Relaxed structures from a DFT study of a free-standing (011) film of 8 cation layers cut from polar orthorhombic (Pca21) Hf0.5Zr0.5O2; polar axis c, Hf and Zr in alternate planes, at +3% biaxial strain, with 1 × (OH⁻ added on the positive face and H⁺ added on the negative face) per 40 Å² cell

They can include metastable forms, forms that only their symmetry keeps from distorting, and reference structures, such as a clean host or a free molecule. Many lattices were held, and may come from another functional. Learned potentials proposed many of the starting structures, and made any amorphous part.

A film (2 H, 8 Hf, 33 O and 8 Zr atoms), relaxed in r2SCAN+rVV10:
51
Lattice="5.4055 0 0 0.0187 7.3561 0 0 0 29.5" pbc="T T F"
H 0.433 6.33 7.02
O 0.06 6.994 7.597
O 4.15 1.722 9.344
O 1.326 1.84 9.432
Hf 0.12 0.153 9.459
O 3.635 4.495 9.777
O 0.842 5.343 9.82
Zr 5.383 3.433 9.886
Hf 2.821 1.653 10.917
O 4.069 7.102 10.927
Zr 2.511 5.425 11.069
O 1.369 0.07 11.226
O 1.673 3.389 11.548
O 4.525 2.789 11.61
O 3.921 5.226 12.762
Zr 5.168 7.171 12.8
O 3.298 0.984 13.018
O 1.209 5.518 13.041
Hf 0.163 3.651 13.115
O 0.61 1.517 13.6
O 4.163 3.437 14.594
Hf 2.836 5.298 14.561
Zr 2.444 1.661 14.673
O 1.505 3.623 14.767
O 4.573 6.58 14.797
O 1.916 6.995 15.322
O 3.821 1.558 16.302
Hf 0.107 7.251 16.438
Zr 5.146 3.413 16.463
O 1.103 1.761 16.559
O 3.335 4.7 16.555
O 0.579 5.21 16.99
O 4.109 7.061 18.004
Hf 2.733 1.605 18.071
Zr 2.355 5.328 18.148
O 1.389 7.277 18.319
O 4.494 2.875 18.397
O 1.802 3.314 18.738
O 3.752 5.225 19.762
Zr 5.129 7.052 19.801
O 3.316 0.988 20.01
O 1.051 5.383 20.048
Hf 5.336 3.525 20.182
O 0.542 1.491 20.491
Zr 2.288 1.621 21.539
O 3.821 3.3 21.545
Hf 2.626 5.171 21.459
O 1.351 3.566 21.818
O 4.551 6.318 21.788
O 2.02 7.049 22.19
H 5.205 6.474 22.48

A film (2 H, 8 Hf, 33 O and 8 Zr atoms), relaxed in r2SCAN+rVV10:
51
Lattice="5.4055 0 0 0.0187 7.3561 0 0 0 29.7" pbc="T T F"
H 5.107 7.352 7.025
O 0.039 6.917 7.808
O 4.13 1.735 9.521
O 1.302 1.858 9.618
Hf 0.096 0.171 9.657
O 3.612 4.511 9.971
O 0.813 5.375 10.04
Zr 5.366 3.466 10.067
Hf 2.806 1.679 11.107
O 4.061 7.128 11.125
Zr 2.496 5.452 11.265
O 1.372 0.098 11.428
O 1.665 3.41 11.738
O 4.52 2.807 11.791
O 3.908 5.247 12.954
Zr 5.163 7.195 12.996
O 3.293 1.014 13.212
O 1.198 5.539 13.232
Hf 0.152 3.671 13.303
O 0.601 1.541 13.793
O 4.153 3.459 14.785
Hf 2.825 5.32 14.753
Zr 2.438 1.688 14.865
O 1.495 3.647 14.957
O 4.564 6.602 14.988
O 1.907 7.019 15.512
O 3.814 1.58 16.493
Hf 0.099 7.275 16.628
O 1.096 1.785 16.75
Zr 5.139 3.436 16.653
O 3.326 4.721 16.746
O 0.57 5.234 17.181
O 4.097 7.083 18.192
Hf 2.724 1.631 18.261
Zr 2.347 5.356 18.337
O 1.378 7.303 18.508
O 4.486 2.897 18.588
O 1.794 3.339 18.929
O 3.744 5.247 19.951
Zr 5.118 7.077 19.988
O 3.306 1.01 20.199
O 1.044 5.409 20.236
Hf 5.326 3.551 20.373
O 0.531 1.515 20.682
Hf 2.617 5.195 21.649
Zr 2.278 1.644 21.729
O 3.811 3.324 21.737
O 1.341 3.59 22.007
O 4.544 6.336 21.974
O 2.015 7.075 22.385
H 5.184 6.506 22.675

A film (2 H, 8 Hf, 33 O and 8 Zr atoms), relaxed in r2SCAN+rVV10:
51
Lattice="5.4055 0 0 0.0187 7.3561 0 0 0 29.4" pbc="T T F"
H 0.416 6.319 6.982
O 0.052 6.991 7.555
O 4.142 1.724 9.298
Hf 0.112 0.154 9.416
O 1.319 1.843 9.386
O 3.629 4.498 9.731
Zr 5.375 3.434 9.841
O 0.835 5.344 9.776
Hf 2.814 1.653 10.872
O 4.063 7.105 10.884
Zr 2.504 5.429 11.022
O 1.363 0.073 11.18
O 1.663 3.391 11.504
O 4.513 2.791 11.565
O 3.914 5.231 12.717
Zr 5.162 7.173 12.763
O 3.291 0.978 12.978
O 1.204 5.523 12.991
Hf 0.151 3.66 13.065
O 0.603 1.524 13.552
O 4.138 3.431 14.536
Hf 2.827 5.306 14.518
Zr 2.433 1.67 14.624
O 1.48 3.637 14.726
O 4.576 6.565 14.764
O 1.906 6.995 15.285
O 3.829 1.541 16.236
Zr 5.142 3.417 16.393
Hf 0.094 7.262 16.418
O 1.11 1.775 16.503
O 3.328 4.687 16.511
O 0.573 5.203 16.971
Hf 2.737 1.594 18.007
O 4.075 7.064 17.98
Zr 2.363 5.392 18.087
O 1.391 7.295 18.241
O 4.53 2.811 18.328
O 1.807 3.313 18.723
O 3.858 5.109 19.606
Zr 5.08 7.041 19.848
O 3.289 1.021 19.963
Hf 0.05 3.517 20.039
O 1.149 5.43 20.043
O 0.59 1.48 20.484
Hf 2.831 5.127 21.348
Zr 2.35 1.72 21.503
O 3.906 3.307 21.481
O 1.431 3.54 21.75
O 4.391 6.438 21.663
O 1.888 7.046 22.284
H 0.929 6.904 22.418
